Relaxed surfaces of Fe4Pt (I4/m)

Miller indices refer to the conventional cell with roughly a = 6.6 Å, c = 2.9 Å. A slab's termination, or an adsorbate's site, needn't be the most stable one. Unless it was free, the lattice is the bulk crystal's, which may come from another functional.

A (310) slab (20 Fe and 5 Pt atoms, net moment 58.6 μB), relaxed in RPBE:
25
Lattice="2.944 0 0 1.472 10.5411 0 0 0 22.8188" pbc="T T F"
Fe 1.472 8.412 7.129
Fe 1.472 4.325 7.185
Fe 2.944 10.486 7.228
Pt 2.944 2.133 7.253
Fe 2.944 6.35 7.307
Fe 2.944 4.222 9.211
Fe 2.944 0.07 9.285
Fe 1.472 6.248 9.313
Pt 2.944 8.433 9.297
Fe 1.472 2.121 9.37
Fe 2.944 10.525 11.324
Fe 2.944 2.025 11.42
Pt 1.472 4.216 11.409
Fe 2.944 6.408 11.399
Fe 1.472 8.449 11.495
Fe 1.472 6.312 13.449
Pt 0 0 13.522
Fe 1.472 2.185 13.506
Fe 2.944 8.363 13.533
Fe 2.944 4.21 13.608
Fe 2.944 2.082 15.512
Fe 1.472 4.108 15.634
Pt 2.944 6.3 15.566
Fe 1.472 8.488 15.591
Fe 1.472 0.021 15.689

A (310) slab with H added as an adsorbate (60 Fe, 1 H and 15 Pt atoms, net moment 175 μB), relaxed in RPBE with the first 45 atoms held:
76
Lattice="8.832 0 0 1.472 10.5411 0 0 0 22.8188" pbc="T T F"
Fe 1.472 4.325 5.935
Fe 4.416 4.325 5.935
Fe 7.36 4.325 5.935
Fe 1.472 8.412 5.879
Fe 4.416 8.412 5.879
Fe 7.36 8.412 5.879
Pt 2.944 2.133 6.003
Pt 5.888 2.133 6.003
Pt 8.832 2.133 6.003
Fe 2.944 10.486 5.978
Fe 5.888 10.486 5.978
Fe 8.832 10.486 5.978
Fe 2.944 6.35 6.057
Fe 5.888 6.35 6.057
Fe 8.832 6.35 6.057
Fe 2.944 0.07 8.035
Fe 5.888 0.07 8.035
Fe 8.832 0.07 8.035
Fe 2.944 4.222 7.961
Fe 5.888 4.222 7.961
Fe 8.832 4.222 7.961
Pt 2.944 8.433 8.047
Pt 5.888 8.433 8.047
Pt 8.832 8.433 8.047
Fe 1.472 2.121 8.12
Fe 4.416 2.121 8.12
Fe 7.36 2.121 8.12
Fe 1.472 6.248 8.063
Fe 4.416 6.248 8.063
Fe 7.36 6.248 8.063
Fe 2.944 6.408 10.149
Fe 5.888 6.408 10.149
Fe 8.832 6.408 10.149
Fe 2.944 10.525 10.074
Fe 5.888 10.525 10.074
Fe 8.832 10.525 10.074
Fe 2.944 2.025 10.17
Fe 5.888 2.025 10.17
Fe 8.832 2.025 10.17
Pt 1.472 4.216 10.159
Pt 4.416 4.216 10.159
Pt 7.36 4.216 10.159
Fe 1.472 8.449 10.245
Fe 4.416 8.449 10.245
Fe 7.36 8.449 10.245
Fe 1.472 6.309 12.197
Fe 4.418 6.311 12.197
Fe 7.358 6.311 12.196
Pt 1.472 10.539 12.249
Pt 2.932 -0.001 12.281
Pt 5.9 0 12.281
Fe 1.465 2.186 12.254
Fe 4.415 2.178 12.25
Fe 7.365 2.185 12.254
Fe 2.944 8.359 12.282
Fe 5.889 8.367 12.282
Fe 8.834 8.359 12.282
Fe 2.944 4.208 12.356
Fe 5.888 4.208 12.357
Fe 8.831 4.206 12.357
Fe 2.943 2.084 14.256
Fe 5.889 2.082 14.255
Fe 8.831 2.068 14.28
Pt 2.95 6.298 14.311
Pt 5.887 6.302 14.313
Pt 8.826 6.299 14.309
Fe 1.473 8.466 14.319
Fe 4.414 8.491 14.336
Fe 7.361 8.49 14.335
Fe 4.415 0.018 14.434
Fe 1.467 4.109 14.373
Fe 4.418 4.107 14.378
Fe 7.363 4.107 14.372
Fe 1.463 0.027 14.457
Fe 7.37 0.026 14.456
H 8.831 0.655 15.382

A (310) slab with H added as an adsorbate (60 Fe, 1 H and 15 Pt atoms, net moment 175 μB), relaxed in RPBE with the first 45 atoms held:
76
Lattice="8.832 0 0 1.472 10.5411 0 0 0 22.8188" pbc="T T F"
Fe 1.472 4.325 5.935
Fe 4.416 4.325 5.935
Fe 7.36 4.325 5.935
Fe 1.472 8.412 5.879
Fe 4.416 8.412 5.879
Fe 7.36 8.412 5.879
Pt 2.944 2.133 6.003
Pt 5.888 2.133 6.003
Pt 8.832 2.133 6.003
Fe 2.944 10.486 5.978
Fe 5.888 10.486 5.978
Fe 8.832 10.486 5.978
Fe 2.944 6.35 6.057
Fe 5.888 6.35 6.057
Fe 8.832 6.35 6.057
Fe 2.944 0.07 8.035
Fe 5.888 0.07 8.035
Fe 8.832 0.07 8.035
Fe 2.944 4.222 7.961
Fe 5.888 4.222 7.961
Fe 8.832 4.222 7.961
Pt 2.944 8.433 8.047
Pt 5.888 8.433 8.047
Pt 8.832 8.433 8.047
Fe 1.472 2.121 8.12
Fe 4.416 2.121 8.12
Fe 7.36 2.121 8.12
Fe 1.472 6.248 8.063
Fe 4.416 6.248 8.063
Fe 7.36 6.248 8.063
Fe 2.944 6.408 10.149
Fe 5.888 6.408 10.149
Fe 8.832 6.408 10.149
Fe 2.944 10.525 10.074
Fe 5.888 10.525 10.074
Fe 8.832 10.525 10.074
Fe 2.944 2.025 10.17
Fe 5.888 2.025 10.17
Fe 8.832 2.025 10.17
Pt 1.472 4.216 10.159
Pt 4.416 4.216 10.159
Pt 7.36 4.216 10.159
Fe 1.472 8.449 10.245
Fe 4.416 8.449 10.245
Fe 7.36 8.449 10.245
Fe 1.471 2.174 12.238
Fe 1.472 6.31 12.196
Fe 4.417 6.305 12.199
Fe 7.359 6.304 12.199
Fe 4.407 2.177 12.258
Fe 7.367 2.177 12.258
Fe 2.946 8.359 12.287
Fe 5.89 8.356 12.284
Fe 8.83 8.357 12.283
Pt 1.472 10.534 12.273
Pt 4.416 10.534 12.274
Pt 7.36 10.537 12.269
Fe 2.939 4.207 12.359
Fe 5.887 4.196 12.353
Fe 8.836 4.206 12.358
Fe 2.939 2.07 14.271
Fe 5.888 2.065 14.257
Fe 8.836 2.069 14.27
Pt 2.94 6.277 14.309
Pt 5.889 6.286 14.314
Pt 8.834 6.278 14.309
Fe 1.468 8.465 14.338
Fe 4.421 8.466 14.341
Fe 7.358 8.467 14.339
Fe 4.419 0.009 14.436
Fe 7.357 0.005 14.437
Fe 1.471 4.081 14.412
Fe 4.426 4.093 14.385
Fe 7.351 4.092 14.386
Fe 2.943 10.523 14.44
H 1.471 2.448 15.252

A (310) slab with N added as an adsorbate (60 Fe, 1 N and 15 Pt atoms, net moment 173.7 μB), relaxed in RPBE with the first 45 atoms held:
76
Lattice="8.832 0 0 1.472 10.5411 0 0 0 22.8188" pbc="T T F"
Fe 1.472 4.325 5.935
Fe 4.416 4.325 5.935
Fe 7.36 4.325 5.935
Fe 1.472 8.412 5.879
Fe 4.416 8.412 5.879
Fe 7.36 8.412 5.879
Pt 2.944 2.133 6.003
Pt 5.888 2.133 6.003
Pt 8.832 2.133 6.003
Fe 2.944 10.486 5.978
Fe 5.888 10.486 5.978
Fe 8.832 10.486 5.978
Fe 2.944 6.35 6.057
Fe 5.888 6.35 6.057
Fe 8.832 6.35 6.057
Fe 2.944 0.07 8.035
Fe 5.888 0.07 8.035
Fe 8.832 0.07 8.035
Fe 2.944 4.222 7.961
Fe 5.888 4.222 7.961
Fe 8.832 4.222 7.961
Pt 2.944 8.433 8.047
Pt 5.888 8.433 8.047
Pt 8.832 8.433 8.047
Fe 1.472 2.121 8.12
Fe 4.416 2.121 8.12
Fe 7.36 2.121 8.12
Fe 1.472 6.248 8.063
Fe 4.416 6.248 8.063
Fe 7.36 6.248 8.063
Fe 2.944 6.408 10.149
Fe 5.888 6.408 10.149
Fe 8.832 6.408 10.149
Fe 2.944 10.525 10.074
Fe 5.888 10.525 10.074
Fe 8.832 10.525 10.074
Fe 2.944 2.025 10.17
Fe 5.888 2.025 10.17
Fe 8.832 2.025 10.17
Pt 1.472 4.216 10.159
Pt 4.416 4.216 10.159
Pt 7.36 4.216 10.159
Fe 1.472 8.449 10.245
Fe 4.416 8.449 10.245
Fe 7.36 8.449 10.245
Fe 1.471 2.181 12.216
Fe 4.441 2.178 12.219
Fe 7.334 2.182 12.22
Fe 1.478 6.304 12.191
Fe 4.405 6.305 12.202
Fe 7.365 6.306 12.213
Pt 0.005 0.005 12.287
Pt 2.937 0.003 12.29
Fe 5.886 4.21 12.346
Fe 2.94 8.362 12.281
Fe 5.88 8.353 12.292
Fe 8.845 8.351 12.291
Pt 7.362 10.518 12.262
Fe 2.939 4.191 12.372
Fe 8.837 4.196 12.374
Fe 5.889 2.054 14.24
Fe 3.094 2.056 14.252
Fe 8.682 2.07 14.252
Pt 2.92 6.254 14.321
Pt 5.864 6.323 14.313
Pt 8.876 6.257 14.316
Fe 7.386 8.432 14.34
Fe 4.356 8.494 14.349
Fe 4.446 4.109 14.38
Fe 7.323 4.124 14.378
Fe 1.509 8.492 14.352
Fe 5.912 10.519 14.433
Fe 8.815 10.526 14.432
Fe 1.466 0.121 14.509
Fe 1.479 4.006 14.479
N 1.473 2.058 15.073

A (310) slab with N added as an adsorbate (60 Fe, 1 N and 15 Pt atoms, net moment 173.5 μB), relaxed in RPBE with the first 45 atoms held:
76
Lattice="8.832 0 0 1.472 10.5411 0 0 0 22.8188" pbc="T T F"
Fe 1.472 4.325 5.935
Fe 4.416 4.325 5.935
Fe 7.36 4.325 5.935
Fe 1.472 8.412 5.879
Fe 4.416 8.412 5.879
Fe 7.36 8.412 5.879
Pt 2.944 2.133 6.003
Pt 5.888 2.133 6.003
Pt 8.832 2.133 6.003
Fe 2.944 10.486 5.978
Fe 5.888 10.486 5.978
Fe 8.832 10.486 5.978
Fe 2.944 6.35 6.057
Fe 5.888 6.35 6.057
Fe 8.832 6.35 6.057
Fe 2.944 0.07 8.035
Fe 5.888 0.07 8.035
Fe 8.832 0.07 8.035
Fe 2.944 4.222 7.961
Fe 5.888 4.222 7.961
Fe 8.832 4.222 7.961
Pt 2.944 8.433 8.047
Pt 5.888 8.433 8.047
Pt 8.832 8.433 8.047
Fe 1.472 2.121 8.12
Fe 4.416 2.121 8.12
Fe 7.36 2.121 8.12
Fe 1.472 6.248 8.063
Fe 4.416 6.248 8.063
Fe 7.36 6.248 8.063
Fe 2.944 6.408 10.149
Fe 5.888 6.408 10.149
Fe 8.832 6.408 10.149
Fe 2.944 10.525 10.074
Fe 5.888 10.525 10.074
Fe 8.832 10.525 10.074
Fe 2.944 2.025 10.17
Fe 5.888 2.025 10.17
Fe 8.832 2.025 10.17
Pt 1.472 4.216 10.159
Pt 4.416 4.216 10.159
Pt 7.36 4.216 10.159
Fe 1.472 8.449 10.245
Fe 4.416 8.449 10.245
Fe 7.36 8.449 10.245
Pt 8.832 0.01 12.233
Fe 1.473 6.302 12.194
Fe 4.416 6.31 12.191
Fe 7.361 6.309 12.193
Fe 1.475 2.182 12.253
Fe 4.415 2.172 12.257
Fe 7.357 2.18 12.252
Fe 2.928 8.357 12.302
Fe 5.888 8.358 12.273
Fe 8.85 8.357 12.302
Pt 4.406 10.534 12.269
Pt 7.369 10.534 12.269
Fe 2.947 4.202 12.36
Fe 5.885 4.2 12.356
Fe 8.831 4.206 12.357
Fe 8.833 2.065 14.246
Fe 2.929 2.055 14.26
Fe 5.901 2.051 14.257
Pt 2.953 6.272 14.304
Pt 5.887 6.267 14.307
Pt 8.826 6.281 14.306
Fe 4.439 8.465 14.322
Fe 7.334 8.467 14.32
Fe 4.414 0.014 14.422
Fe 1.465 4.094 14.374
Fe 4.424 4.076 14.384
Fe 7.359 4.083 14.379
Fe 1.479 8.413 14.429
Fe 2.967 10.519 14.462
Fe 8.808 10.519 14.461
N 1.471 9.999 15.358

A (310) slab (60 Fe and 15 Pt atoms, net moment 175.4 μB), relaxed in RPBE with the first 45 atoms held:
75
Lattice="8.832 0 0 1.472 10.5411 0 0 0 22.8188" pbc="T T F"
Fe 1.472 4.325 5.935
Fe 4.416 4.325 5.935
Fe 7.36 4.325 5.935
Fe 1.472 8.412 5.879
Fe 4.416 8.412 5.879
Fe 7.36 8.412 5.879
Pt 2.944 2.133 6.003
Pt 5.888 2.133 6.003
Pt 8.832 2.133 6.003
Fe 2.944 10.486 5.978
Fe 5.888 10.486 5.978
Fe 8.832 10.486 5.978
Fe 2.944 6.35 6.057
Fe 5.888 6.35 6.057
Fe 8.832 6.35 6.057
Fe 2.944 0.07 8.035
Fe 5.888 0.07 8.035
Fe 8.832 0.07 8.035
Fe 2.944 4.222 7.961
Fe 5.888 4.222 7.961
Fe 8.832 4.222 7.961
Pt 2.944 8.433 8.047
Pt 5.888 8.433 8.047
Pt 8.832 8.433 8.047
Fe 1.472 2.121 8.12
Fe 4.416 2.121 8.12
Fe 7.36 2.121 8.12
Fe 1.472 6.248 8.063
Fe 4.416 6.248 8.063
Fe 7.36 6.248 8.063
Fe 2.944 6.408 10.149
Fe 5.888 6.408 10.149
Fe 8.832 6.408 10.149
Fe 2.944 10.525 10.074
Fe 5.888 10.525 10.074
Fe 8.832 10.525 10.074
Fe 2.944 2.025 10.17
Fe 5.888 2.025 10.17
Fe 8.832 2.025 10.17
Pt 1.472 4.216 10.159
Pt 4.416 4.216 10.159
Pt 7.36 4.216 10.159
Fe 1.472 8.449 10.245
Fe 4.416 8.449 10.245
Fe 7.36 8.449 10.245
Fe 4.417 2.178 12.25
Fe 1.472 6.309 12.198
Fe 4.417 6.31 12.2
Fe 7.36 6.311 12.201
Fe 1.471 2.181 12.259
Fe 7.357 2.178 12.25
Fe 2.944 8.359 12.283
Fe 5.888 8.359 12.285
Fe 8.834 8.359 12.284
Pt 1.474 10.537 12.269
Pt 4.414 10.536 12.27
Pt 7.36 10.534 12.266
Fe 2.943 4.207 12.356
Fe 5.887 4.208 12.356
Fe 8.831 4.207 12.357
Fe 2.954 2.074 14.255
Fe 5.888 2.074 14.254
Fe 8.822 2.076 14.254
Pt 2.942 6.29 14.313
Pt 5.885 6.297 14.316
Pt 8.836 6.29 14.314
Fe 1.475 8.479 14.339
Fe 4.408 8.479 14.338
Fe 7.364 8.473 14.336
Fe 1.47 0.016 14.435
Fe 4.418 0.007 14.43
Fe 7.358 0.008 14.429
Fe 1.474 4.094 14.383
Fe 4.418 4.103 14.378
Fe 7.355 4.105 14.378
